Relaxed surfaces of CaSnB2O6 (R-3)

Miller indices refer to the conventional cell with roughly a = 4.9 Å, c = 15.9 Å. A slab's termination, or an adsorbate's site, needn't be the most stable one. Unless it was free, the lattice is the bulk crystal's, which may come from another functional.

A (01-12) slab (6 B, 3 Ca, 18 O and 3 Sn atoms), relaxed in r2SCAN+rVV10:
30
Lattice="4.8596 0 0 0 6.0237 0 0 0 28.2833" pbc="T T F"
O 1.148 5.289 8.897
B 4.689 5.238 9.218
O 3.843 0.318 9.371
O 4.05 4.057 9.589
Ca 4.822 2.09 10.432
Sn 2.461 5.125 10.399
O 1.828 3.311 11.2
O 0.966 0.153 11.421
O 3.571 5.633 12.102
B 2.421 2.791 12.341
B 0.075 5.558 12.273
O 3.793 2.718 12.417
O 1.651 2.25 13.339
O 0.59 4.949 13.394
Ca 2.43 0.143 14.142
Sn 0 3.155 14.142
O 4.27 1.36 14.889
O 3.208 4.059 14.944
B 2.439 3.519 15.942
O 1.067 3.592 15.867
B 4.785 0.751 16.01
O 1.288 0.676 16.182
O 3.893 0.133 16.862
O 3.031 2.999 17.083
Sn 2.399 1.184 17.885
Ca 0.037 4.219 17.851
O 0.809 2.253 18.694
O 1.017 5.991 18.912
B 0.17 1.071 19.065
O 3.711 1.02 19.386

A (10-14) slab (8 B, 4 Ca, 24 O and 4 Sn atoms), relaxed in r2SCAN+rVV10:
40
Lattice="4.8596 0 0 0 7.7396 0 0 0 25.613" pbc="T T F"
O 0.951 3.527 7.729
O 4.42 7.246 7.732
B 0.067 0.586 8.288
O 1.479 0.779 8.319
O 3.587 4.201 8.384
Ca 2.462 6.359 8.399
B 0.109 4.251 8.531
Sn 2.446 2.524 8.622
O 4.173 1.539 9.029
O 0.673 5.105 9.461
O 1.883 2.702 10.547
O 3.234 6.548 10.643
Ca 4.81 1.595 11.325
B 2.448 3.688 11.339
Sn 0.017 5.512 11.345
O 1.07 7.273 11.329
O 3.818 3.752 11.391
B 2.44 7.318 11.463
O 1.661 4.505 12.1
O 3.015 0.48 12.326
O 4.275 5.845 13.287
O 0.769 1.82 13.513
B 4.85 6.747 14.15
O 3.472 2.573 14.222
Sn 2.413 0.813 14.268
B 4.842 2.637 14.274
Ca 2.479 4.73 14.288
O 1.359 6.791 14.284
O 4.056 7.516 14.97
O 0.547 3.623 15.066
O 1.757 1.22 16.152
O 3.117 4.786 16.584
Sn 4.843 3.801 16.991
B 2.32 2.074 17.082
O 3.702 2.124 17.229
Ca 4.827 7.706 17.214
O 0.951 5.546 17.294
B 2.363 5.739 17.325
O 1.479 2.798 17.884
O 2.87 6.819 17.881

A (2-1-16) slab (12 B, 6 Ca, 36 O and 6 Sn atoms), relaxed in r2SCAN+rVV10:
60
Lattice="7.7396 0 0 -3.0513 7.8446 0 0 0 25.5758" pbc="T T F"
O 2.866 2.559 7.806
B 2.309 1.287 7.982
O 0.906 1.395 8.128
O 3.064 0.188 8.152
O 1.976 5.177 8.183
O -0.709 4.151 8.431
Sn 1.129 3.413 8.536
Ca 4.746 3.657 8.522
O -2.22 5.893 8.771
B -0.999 5.436 9.023
B 2.647 5.608 9.294
O 2.631 6.928 9.658
O 4.893 1.779 9.945
Ca -2.923 7.746 9.936
O 3.37 4.663 9.999
O -0.111 5.933 9.976
Sn 0.812 7.798 9.991
O 1.107 3.089 10.52
O 2.144 0.946 10.645
B 5.672 2.188 11.011
B 2.072 2.247 11.061
O 5.618 3.523 11.39
O 6.565 1.32 11.583
Ca -0.056 4.639 11.918
O 4.95 6.264 11.87
O 2.911 2.707 12.039
Sn 3.88 4.514 11.977
O 1.112 7.595 12.034
O 2.113 5.471 12.32
B 2.044 6.796 12.655
B -2.044 6.751 12.92
O 0.938 0.231 13.255
O 0.14 2.996 13.537
O -1.112 5.953 13.542
Sn 6.911 1.189 13.599
Ca 3.108 1.064 13.658
O 2.789 7.283 13.706
O 4.226 4.383 13.992
O 5.173 2.18 14.186
B 0.979 3.456 14.514
B 5.119 3.515 14.565
O 0.907 4.757 14.93
O 1.945 2.613 15.056
O -0.318 1.04 15.577
O 5.898 3.924 15.631
Sn -0.812 5.749 15.584
Ca 2.923 5.802 15.64
O 0.111 7.615 15.6
O 5.108 6.62 15.918
B 0.404 0.095 16.282
B 4.05 0.266 16.552
O 2.22 7.655 16.805
Sn 1.923 2.29 17.04
O 3.76 1.551 17.145
Ca 6.045 2.045 17.054
O 1.075 0.526 17.393
O 2.146 4.308 17.448
O -0.013 5.515 17.424
B 0.742 4.416 17.594
O 0.185 3.143 17.77

A (10-17) slab (24 B, 12 Ca, 72 O and 12 Sn atoms), relaxed in r2SCAN+rVV10:
120
Lattice="9.7193 0 0 -2.4298 11.1734 0 0 0 27.0664" pbc="T T F"
O 1.006 8.186 7.611
O 5.839 8.232 7.579
O -1.288 8.722 7.728
Ca -2.163 10.745 7.843
B 0.059 9.041 8.024
O 3.624 8.996 8.086
B 4.967 9.13 8.144
O 4.284 4.39 8.432
O -0.423 4.352 8.525
O 0.202 10.304 8.565
Sn 7.272 7.355 8.671
Sn 2.496 7.485 8.707
O 5.539 10.284 8.719
B 4.861 5.5 8.822
O 6.286 5.629 8.785
B 0.07 5.527 8.878
O 1.468 5.749 8.904
O -0.73 6.579 9.407
O 4.188 6.599 9.41
O 0.854 0.89 9.518
Ca 2.441 3.716 9.488
Ca 7.353 3.703 9.522
O 5.706 0.813 9.552
O 3.526 1.679 10.016
O 8.389 1.674 10.034
B 4.908 1.756 10.111
B 0.029 1.799 10.159
O 6.74 8.191 10.43
Sn 0.067 11.158 10.444
O 1.864 8.233 10.461
Sn 4.845 11.159 10.472
O 5.476 2.856 10.736
O 0.621 2.846 10.797
B 2.467 9.379 10.933
B 7.308 9.362 10.914
O -1.045 9.459 10.897
O 3.832 9.441 10.99
O 1.681 10.387 11.421
O 6.521 10.357 11.417
O 3.194 4.459 11.595
O 8.071 4.473 11.617
Ca -0.041 7.388 11.55
Ca 4.837 7.386 11.565
O 1.046 5.367 12.087
O 5.914 5.365 12.07
B 2.417 5.437 12.167
B 7.282 5.445 12.188
O 1.864 0.737 12.275
O 6.729 0.739 12.323
Sn 4.856 3.643 12.501
Sn -0.001 3.657 12.551
O 3.009 6.545 12.727
O 7.864 6.55 12.763
B 2.422 1.842 12.878
B 7.283 1.856 12.896
O 3.79 1.95 12.997
O 8.651 1.963 13.007
O 1.621 2.79 13.484
O 6.48 2.819 13.467
Ca 2.435 11.097 13.546
Ca 7.284 11.096 13.521
O 0.809 8.23 13.582
O 5.67 8.2 13.599
O -1.361 9.069 14.07
O 3.498 9.056 14.059
B 0.008 9.177 14.189
B 4.866 9.164 14.171
O -0.579 4.474 14.339
O 4.285 4.469 14.303
Sn 2.43 7.363 14.515
Sn 7.293 7.376 14.565
O 5.42 10.281 14.743
O 0.566 10.282 14.791
B 0.012 5.583 14.9
B 4.867 5.575 14.879
O 1.384 5.652 14.98
O 6.236 5.654 14.996
O 4.078 6.546 15.45
Ca 2.471 3.631 15.516
Ca 7.312 3.634 15.502
O -0.764 6.561 15.472
O 0.749 0.633 15.646
O 5.628 0.663 15.649
B -0.037 1.64 16.133
O 8.317 1.578 16.076
O 3.474 1.561 16.169
B 4.842 1.657 16.152
O 1.809 8.174 16.269
O 6.673 8.164 16.331
O 0.565 2.786 16.606
O 5.41 2.828 16.637
Sn -0.067 11.035 16.623
Sn 4.874 11.034 16.594
B 2.401 9.22 16.907
O 3.76 9.345 17.032
B 7.241 9.263 16.955
O -1.096 9.34 17.051
Ca 4.796 7.316 17.545
O 1.576 10.13 17.548
O 6.443 10.206 17.515
Ca -0.011 7.304 17.579
O 3.16 4.44 17.659
O 7.961 4.42 17.656
O 0.961 5.27 18.162
B 2.36 5.493 18.188
B 7.288 5.519 18.244
O 6.611 0.735 18.347
O 5.863 5.39 18.281
Sn -0.067 3.535 18.359
Sn 4.877 3.664 18.395
O 2.228 0.716 18.502
O 2.853 6.668 18.541
O 7.865 6.629 18.634
B 7.182 1.889 18.922
B 2.371 1.979 19.042
O 8.525 2.024 18.98
Ca 4.593 0.274 19.224
O 3.718 2.298 19.339
O 1.424 2.833 19.455
O 6.31 2.788 19.487

A (2 -1 -1 12) slab (18 B, 9 Ca, 54 O and 9 Sn atoms), relaxed in r2SCAN+rVV10:
90
Lattice="8.4171 0 0 2.8057 11.085 0 0 0 25.467" pbc="T T F"
O 8.091 10.227 7.488
O 4.466 2.538 7.562
O 10.057 8.766 7.621
B 9.454 9.933 7.741
B 4.294 3.795 8.142
O 2.991 4.345 8.218
Ca 2.609 6.914 8.202
O 7.237 0.037 8.303
Sn 5.485 1.047 8.363
O 5.336 4.555 8.547
O 8.69 5.008 8.551
O 4.742 10.781 8.921
Ca 6.834 9.061 9.2
B 2.774 0.62 9.337
Sn 1.466 3.571 9.305
B 8.428 6.115 9.323
O 7.181 6.668 9.484
O 4.118 0.284 9.599
O 2.527 1.939 9.739
O 8.279 2.408 9.687
O 4.368 7.094 9.707
O 9.539 6.749 9.848
O 5.972 2.134 10.022
Ca 0.115 0.005 10.231
B 7.086 2.916 10.153
Sn 5.644 5.536 10.283
B 4.207 8.227 10.505
O 2.945 8.732 10.697
O 7.031 4.101 10.84
O 5.342 8.868 10.932
O 8.503 9.175 10.975
O 4.083 4.466 11.145
O 1.727 4.293 11.162
Ca 4.141 2.033 11.542
B 2.872 5.015 11.479
Sn 9.814 7.705 11.623
B 8.447 10.328 11.732
O 9.611 11.017 12.011
O 1.615 0.296 12.117
O 2.748 6.204 12.149
O 5.901 6.367 12.163
O 7.257 10.844 12.158
O 8.266 6.59 12.415
B 6.992 7.086 12.598
Ca 8.417 4.261 12.734
Sn 5.611 9.803 12.734
B 1.426 1.436 12.869
O 8.568 1.932 13.052
O 2.516 2.155 13.304
O 5.669 2.318 13.318
O 6.802 8.226 13.35
O 3.966 8.763 13.309
O 10.029 8.59 13.456
B 2.776 9.279 13.735
Sn 7.02 0.817 13.844
Ca 4.276 6.489 13.925
B 5.545 3.507 13.988
O 4.334 4.056 14.322
O 6.69 4.228 14.305
O 2.72 10.432 14.492
O 5.881 10.739 14.535
O 1.386 4.42 14.627
O 8.278 10.875 14.77
B 4.21 0.295 14.962
Sn 2.773 2.986 15.184
Ca 8.302 8.517 15.236
B 9.748 5.606 15.314
O 2.445 6.387 15.445
O 7.296 1.772 15.619
O 5.89 6.582 15.728
O 4.049 1.428 15.76
O 8.555 6.114 15.78
O 4.299 8.237 15.868
O 1.237 1.854 15.983
B 8.407 2.407 16.144
B 5.643 7.902 16.13
Sn 6.952 4.95 16.162
Ca 4.388 10.545 16.267
O 6.481 8.826 16.546
O 8.144 3.514 16.916
O 3.081 3.966 16.92
Sn 2.932 7.475 17.104
O 5.426 4.177 17.249
O 9.598 8.485 17.164
Ca 5.808 1.608 17.265
B 4.123 4.727 17.325
B 10.186 9.674 17.726
O 9.583 10.841 17.846
O 3.951 5.984 17.905
O 3.131 9.38 17.979

A (01-18) slab (24 B, 12 Ca, 72 O and 12 Sn atoms), relaxed in r2SCAN+rVV10:
120
Lattice="9.7193 0 0 0 12.4244 0 0 0 25.2387" pbc="T T F"
O 8.636 0.416 7.62
O 4.353 9.257 7.641
B 0.094 1.176 7.716
O 0.208 2.497 7.723
O 9.162 9.348 7.706
O 6.219 2.47 7.881
B 5.148 1.646 7.954
O 5.546 0.248 8.144
O 1.151 0.271 8.057
O 3.887 2.089 8.066
B 4.936 8.068 8.147
O 6.283 8.024 8.245
O 1.401 8.074 8.198
B 0.048 8.169 8.152
Ca 4.914 4.259 8.339
Ca 9.681 4.595 8.287
Sn 9.565 11.152 8.388
O 4.13 7.005 8.501
O 8.994 7.055 8.5
Sn 4.81 10.921 8.532
O 1.878 5.326 9.326
O 6.785 5.293 9.331
O 3.11 11.405 9.397
Ca 7.367 1.242 9.535
Ca 2.482 1.269 9.65
O 7.977 11.353 9.629
Sn 2.48 7.301 9.684
Sn 7.361 7.258 9.735
B 2.364 10.329 9.86
O 1.004 10.432 9.918
B 7.293 10.247 10.028
O 8.576 3.959 10.12
B 7.228 4.207 10.062
B 2.363 4.262 10.067
O 5.907 10.305 10.052
O 3.713 4.132 10.226
O 3.043 9.219 10.282
O 7.941 9.119 10.417
O 1.523 3.251 10.455
O 6.347 3.266 10.518
O 0.906 7.434 11.066
O 5.796 7.433 11.093
O 9.144 1.452 11.198
O 4.265 1.498 11.254
O 8.426 6.551 11.37
O 3.555 6.712 11.356
B 0.071 6.415 11.461
B 4.902 6.466 11.469
O 1.436 0.313 11.741
B 0.059 0.37 11.779
B 4.928 0.406 11.776
O 6.302 0.376 11.772
Sn 4.784 3.4 11.834
Sn 9.668 3.362 11.785
Ca 4.791 9.445 11.899
Ca 0.026 9.494 11.853
O 0.596 5.304 12.086
O 5.343 5.359 12.159
O 4.194 11.756 12.233
O 9.047 11.764 12.322
O 3.094 3.725 12.948
O 7.96 3.717 12.858
O 1.945 10.121 13.022
O 6.692 10.176 13.095
Ca 2.497 6.035 13.281
Ca 7.262 5.986 13.328
Sn 2.504 12.081 13.346
O 0.986 2.68 13.409
B 2.361 2.651 13.405
O 5.852 2.744 13.439
B 7.229 2.686 13.402
Sn 7.339 12.118 13.396
B 2.386 9.015 13.712
B 7.218 9.066 13.719
O 3.733 8.768 13.825
O 8.581 8.93 13.811
O 3.024 1.558 13.927
O 7.863 1.604 13.983
O 1.492 8.047 14.087
O 6.382 8.046 14.115
O 0.941 12.214 14.663
O 5.765 12.229 14.726
O 9.066 6.361 14.763
O 4.245 6.262 14.898
O 3.575 11.348 14.954
O 1.381 5.176 15.129
B 4.925 11.218 15.114
B 0.06 11.273 15.118
O 8.432 11.522 15.06
B 9.714 5.233 15.152
O 6.285 5.049 15.262
B 4.924 5.152 15.32
Sn 9.646 8.223 15.445
Ca 4.807 1.787 15.531
Sn 4.808 8.179 15.497
Ca 9.64 1.814 15.646
O 9.03 4.128 15.552
O 4.178 4.075 15.783
O 0.503 10.187 15.849
O 5.41 10.154 15.855
Sn 2.478 4.559 16.649
O 8.014 8.426 16.68
O 3.158 8.475 16.68
Sn 7.442 4.328 16.793
Ca 2.374 11.221 16.841
O 1.005 7.456 16.935
Ca 7.326 10.885 16.894
O 1.743 2.808 17.036
B 7.24 7.312 17.029
B 2.352 7.413 17.034
O 5.887 7.406 16.982
O 3.401 0.967 17.114
O 6.137 2.785 17.123
B 2.14 1.41 17.227
O 1.069 0.586 17.299
O 7.08 0.56 17.458
B 7.195 1.88 17.464
O 7.845 6.132 17.475
O 2.935 6.223 17.539
O 8.372 2.64 17.561
